Relaxed structures: P21/m HfS3(001) on P3121 AlAsO4(01-12)

4 cells of HfS3(001) on 1 of AlAsO4(01-12), with [100] along [2-1-10]; the film is strained by −1.7% and −2.7% in the plane and +1.5% along its normal. The learned potential PET-MAD placed the film on the substrate, for up to three pairs of terminations. DFT then relaxed up to 6 Å on each side of the interface, with the rest of the substrate held and the rest of the film rigid, and the same atoms of each slab alone.

The interface (18 Al, 18 As, 24 Hf, 72 O and 72 S atoms), relaxed in r2SCAN+rVV10:
204
Lattice="4.9585 0 0 0 14.1191 0 0 0 60.48" pbc="T T F"
O 3.459 9.316 7.259
O 2.095 3.025 7.725
O 4.76 0.698 8.165
O 4.281 5.431 8.154
O 1.508 7.55 8.177
As 2.613 8.801 8.533
Al 0.727 2.214 8.643
As 3.171 4.163 8.56
O 2.534 13.107 8.709
Al 0.78 6.212 9.017
O 0.008 12.183 9.021
As 4.095 13.603 9.117
O 4.285 3.105 9.262
O 1.953 4.907 9.424
O 1.782 10.094 9.35
Al 1.63 11.778 9.443
O 3.569 8.296 9.883
O 1.459 1.613 10.112
O 0.967 6.855 10.667
O 3.972 13.967 10.772
O 1.796 12.07 11.412
Al 3.614 8.933 11.495
O 4.242 5.036 11.581
As 1.125 1.987 11.71
O 4.547 10.475 11.819
Al 2.819 13.523 12.009
O 4.486 2.2 12.149
O 1.927 3.401 12.088
As 0.222 6.349 12.057
O 2.071 9.417 12.209
Al 3.6 3.691 12.446
As 1.114 10.758 12.437
O 1.722 0.654 12.528
O 4.238 7.649 12.513
O 1.236 5.972 13.35
O 3.72 13.052 13.424
O 3.716 4.123 14.142
O 1.241 11.162 14.069
O 1.759 2.447 14.98
Al 1.12 6.404 15.047
O 4.201 9.442 14.964
As 3.593 13.457 15.056
O 4.437 0.767 15.351
O 2.001 7.886 15.373
As 2.731 3.742 15.451
Al 0.239 10.801 15.451
O 2.001 13.716 15.528
O 4.437 6.716 15.55
As 3.593 8.146 15.845
Al 1.12 1.079 15.854
O 1.759 5.036 15.921
O 4.201 12.161 15.937
O 3.716 3.36 16.759
O 1.241 10.44 16.832
O 3.72 8.55 17.477
O 1.236 1.511 17.551
O 1.722 6.83 18.373
O 4.238 13.954 18.388
Al 3.6 3.792 18.455
As 1.114 10.845 18.464
O 4.48 5.274 18.781
O 1.958 12.274 18.759
As 0.252 1.13 18.859
Al 2.718 8.189 18.859
O 4.48 11.104 18.936
O 1.958 4.104 18.958
O 4.238 2.424 19.33
As 1.114 5.533 19.254
O 1.722 9.549 19.345
Al 3.6 12.586 19.263
O 1.236 0.748 20.167
O 3.72 7.828 20.241
O 1.241 5.938 20.886
O 3.716 13.018 20.959
O 4.089 4.247 21.827
As 3.638 8.325 21.836
O 1.852 11.326 21.765
Al 1.104 1.147 21.877
O 4.573 9.673 22.027
O 1.977 2.638 22.205
Al 0.233 5.516 22.241
O 4.415 1.512 22.326
As 2.77 12.643 22.287
O 2.091 8.534 22.408
As 3.554 2.896 22.69
Al 1.184 10.053 22.732
O 1.758 13.904 22.715
O 4.221 6.992 22.854
O 1.315 5.086 23.519
O 3.785 12.277 23.551
O 3.709 3.288 24.317
O 1.306 10.51 24.373
Al 3.833 7.304 24.758
O 4.261 8.924 24.883
As 1.304 5.564 25.135
O 2.193 6.983 25.187
O 1.655 1.555 25.345
Al 3.6 12.701 25.279
O 4.696 6.007 25.541
O 1.923 12.967 25.633
O 4.467 0.035 25.705
Al 2.712 2.839 25.699
As 0.333 10.058 25.699
O 1.84 4.346 26.116
O 4.263 11.319 26.129
As 1.116 0.202 26.356
O 1.157 9.429 26.943
O 3.653 2.719 27.225
S 3.34 1.904 28.525
S 3.441 8.538 29.024
S 0.336 4.905 29.116
S 3.227 5.082 29.214
S 0.427 11.945 29.208
S 3.323 12.142 29.162
S 0.211 1.306 29.267
S 0.54 8.402 29.355
Hf 4.279 3.217 30.709
Hf 4.34 10.187 30.721
Hf 4.328 6.722 30.771
Hf 4.357 13.607 30.895
S 1.83 3.149 31.652
S 1.852 6.703 31.712
S 1.864 10.245 31.692
S 1.878 13.793 31.654
S 4.322 1.412 32.634
S 4.341 4.935 32.636
S 4.328 8.484 32.655
S 4.346 11.917 32.697
Hf 1.859 1.406 33.575
Hf 1.859 4.936 33.575
Hf 1.859 8.466 33.575
Hf 1.859 11.995 33.575
S 0.817 3.192 35.144
S 2.892 3.157 35.149
S 0.817 6.721 35.144
S 2.892 6.687 35.149
S 2.892 10.217 35.149
S 0.817 10.251 35.144
S 2.892 13.747 35.149
S 0.817 13.781 35.144
S 4.218 1.393 38.239
S 4.218 4.923 38.239
S 4.218 8.452 38.239
S 4.218 11.982 38.239
S 2.145 1.414 38.252
S 2.145 4.944 38.252
S 2.145 8.474 38.252
S 2.145 12.004 38.252
Hf 3.188 3.169 39.818
Hf 3.188 6.699 39.818
Hf 3.188 10.229 39.818
Hf 3.188 13.758 39.818
S 0.711 3.171 40.75
S 0.711 6.701 40.75
S 0.711 10.23 40.75
S 0.711 13.76 40.75
S 3.189 1.404 41.691
S 3.189 4.934 41.691
S 3.189 8.464 41.691
S 3.189 11.993 41.691
Hf 0.712 1.406 42.626
Hf 0.712 4.936 42.626
Hf 0.712 8.466 42.626
Hf 0.712 11.995 42.626
S 1.745 3.157 44.199
S 4.629 3.192 44.194
S 1.745 6.687 44.199
S 4.629 6.721 44.194
S 1.745 10.217 44.199
S 4.629 10.251 44.194
S 1.745 13.747 44.199
S 4.629 13.781 44.194
S 0.998 1.414 47.302
S 3.071 1.393 47.29
S 0.998 4.944 47.302
S 3.071 4.923 47.29
S 0.998 8.474 47.302
S 3.071 8.452 47.29
S 0.998 12.004 47.302
S 3.071 11.982 47.29
Hf 2.041 3.169 48.868
Hf 2.041 6.699 48.868
Hf 2.041 10.229 48.868
Hf 2.041 13.758 48.868
S 4.521 3.168 49.794
S 4.521 6.698 49.794
S 4.521 10.227 49.794
S 4.521 13.757 49.794
S 2.042 1.403 50.732
S 2.042 4.933 50.732
S 2.042 8.463 50.732
S 2.042 11.992 50.732
Hf 4.522 1.404 51.663
Hf 4.522 4.934 51.663
Hf 4.522 8.464 51.663
Hf 4.522 11.994 51.663
S 0.593 3.159 53.239
S 3.476 3.178 53.226
S 0.593 6.689 53.239
S 3.476 6.708 53.226
S 0.593 10.219 53.239
S 3.476 10.238 53.226
S 0.593 13.749 53.239
S 3.476 13.767 53.226

The strained slab of P21/m HfS3(001) alone (24 Hf and 72 S atoms), relaxed in r2SCAN+rVV10:
96
Lattice="4.9585 0 0 0 14.1191 0 0 0 38.4" pbc="T T F"
S 0.387 1.421 7.165
S 3.262 1.427 7.169
S 0.385 4.95 7.162
S 3.26 4.957 7.171
S 0.386 8.48 7.163
S 3.261 8.486 7.171
S 0.385 12.01 7.162
S 3.26 12.016 7.171
Hf 4.306 3.189 8.737
Hf 4.306 6.718 8.737
Hf 4.306 10.248 8.737
Hf 4.306 13.778 8.737
S 1.827 3.188 9.677
S 1.827 6.718 9.677
S 1.827 10.248 9.677
S 1.827 13.778 9.677
S 4.306 1.424 10.617
S 4.306 4.954 10.617
S 4.306 8.483 10.617
S 4.306 12.013 10.617
Hf 1.827 1.423 11.555
Hf 1.827 4.952 11.555
Hf 1.827 8.482 11.555
Hf 1.827 12.012 11.555
S 0.785 3.208 13.124
S 2.861 3.174 13.129
S 0.785 6.738 13.124
S 2.861 6.704 13.129
S 2.861 10.233 13.129
S 0.785 10.268 13.124
S 0.785 13.797 13.124
S 2.861 13.763 13.129
S 2.113 1.431 16.232
S 4.186 1.409 16.22
S 4.186 4.939 16.22
S 2.113 4.96 16.232
S 2.113 8.49 16.232
S 4.186 8.469 16.22
S 2.113 12.02 16.232
S 4.186 11.999 16.22
Hf 3.156 3.186 17.798
Hf 3.156 6.715 17.798
Hf 3.156 10.245 17.798
Hf 3.156 13.775 17.798
S 0.679 3.187 18.73
S 0.679 6.717 18.73
S 0.679 10.247 18.73
S 0.679 13.777 18.73
S 3.158 1.421 19.671
S 3.158 4.95 19.671
S 3.158 8.48 19.671
S 3.158 12.01 19.671
Hf 0.68 1.423 20.606
Hf 0.68 4.952 20.606
Hf 0.68 8.482 20.606
Hf 0.68 12.012 20.606
S 1.714 3.174 22.179
S 4.597 3.208 22.174
S 1.714 6.704 22.179
S 4.597 6.738 22.174
S 1.714 10.233 22.179
S 4.597 10.268 22.174
S 1.714 13.763 22.179
S 4.597 13.797 22.174
S 0.966 1.431 25.282
S 3.039 1.409 25.27
S 3.039 4.939 25.27
S 0.966 4.96 25.282
S 0.966 8.49 25.282
S 3.039 8.469 25.27
S 0.966 12.02 25.282
S 3.039 11.999 25.27
Hf 2.009 3.186 26.848
Hf 2.009 6.715 26.848
Hf 2.009 10.245 26.848
Hf 2.009 13.775 26.848
S 4.489 3.184 27.774
S 4.489 6.714 27.774
S 4.489 10.244 27.774
S 4.489 13.774 27.774
S 2.01 1.42 28.712
S 2.01 4.949 28.712
S 2.01 8.479 28.712
S 2.01 12.009 28.712
Hf 4.49 1.421 29.643
Hf 4.49 4.951 29.643
Hf 4.49 8.481 29.643
Hf 4.49 12.01 29.643
S 0.561 3.176 31.219
S 3.444 3.195 31.206
S 0.561 6.706 31.219
S 3.444 6.724 31.206
S 0.561 10.236 31.219
S 3.444 10.254 31.206
S 0.561 13.765 31.219
S 3.444 13.784 31.206
